Computed properties of MgCd3Ta4Cu16 (P-43m)

This crystal was modelled from MgHfCu4 (F-43m; itself a constructed crystal) by replacing Hf by Ta, then replacing 75% of the Mg by Cd in an ordered pattern.

VASP relaxed the cell in r2SCAN, with PBE PAW potentials (Mg, Cu, Cd, Ta_pv), a 500 eV cutoff, Gaussian smearing of 0.1 eV. A copy was also relaxed with the machine-learned potential PET-OMAD-S.

Computing times, on virtual CPUs of a shared Intel Xeon server
Method | k-points | One run
r2SCAN (VASP) | 5×5×5 | 2.5 min on 12 CPUs
PET-OMAD-S | n/a | under 1 s on 1 CPU
One run is the wall time to compute the 24-atom cell from scratch, at fixed geometry with those k-points, plus any analysis of its bands, orbitals and charges, which differs between methods.

The density of states is a broadened average over interpolated bands, and can be 20% or more from the value at the Fermi level itself.

The crystal is cubic, P-43m (No. 215), with a = 6.895 Å. Its sites are Cd 3c (0, 1/2, 1/2); Mg 1a (0, 0, 0); Cu 12i (0.124, 0.124, 0.626), 4e (0.375, 0.375, 0.625); Ta 4e (0.248, 0.248, 0.248).

Method | Formation energy (eV/atom) | Volume per atom (Å³) | Bulk modulus (GPa) | Density of states within 0.4 eV of E_F (states/eV per atom)
r2SCAN | 0.139 | 13.66 | n/a | 0.64
PET-OMAD-S | 0.097 | 13.41 | 146 | n/a

It has no band gap in r2SCAN, and the states at the Fermi level are mainly Ta d and Cu d.

At 0 K, PET-OMAD-S finds no imaginary vibration at the zone centre. In r2SCAN it is unstable against its elements.